Relaxed crystal structures

Rb2AgVSe4 (Fddd), relaxed in r2SCAN:
{"group": "Fddd", "origin": 2, "cell": {"a": 6.009, "b": 13.903, "c": 24.103}, "sites": [["Rb", "16g", 0.125, 0.125, 0.4435], ["Ag", "8a", 0.125, 0.125, 0.125], ["V", "8b", 0.125, 0.125, 0.625], ["Se", "32h", 0.0831, 0.2762, 0.9316]]}

RbAgV2Se4 (R-3m), relaxed in r2SCAN:
{"group": "R-3m", "cell": {"a": 3.828, "c": 42.846}, "sites": [["Ag", "3a", 0, 0, 0], ["Rb", "3b", 0, 0, 0.5], ["V", "6c", 0, 0, 0.2573], ["Se", "6c", 0, 0, 0.3762], ["Se", "6c", 0, 0, 0.1079]]}

RbAgSe (P63/mmc), relaxed in r2SCAN:
{"group": "P6_3/mmc", "cell": {"a": 4.563, "c": 9.88}, "sites": [["Rb", "2a", 0, 0, 0], ["Ag", "2c", "1/3", "2/3", 0.25], ["Se", "2d", "1/3", "2/3", 0.75]]}
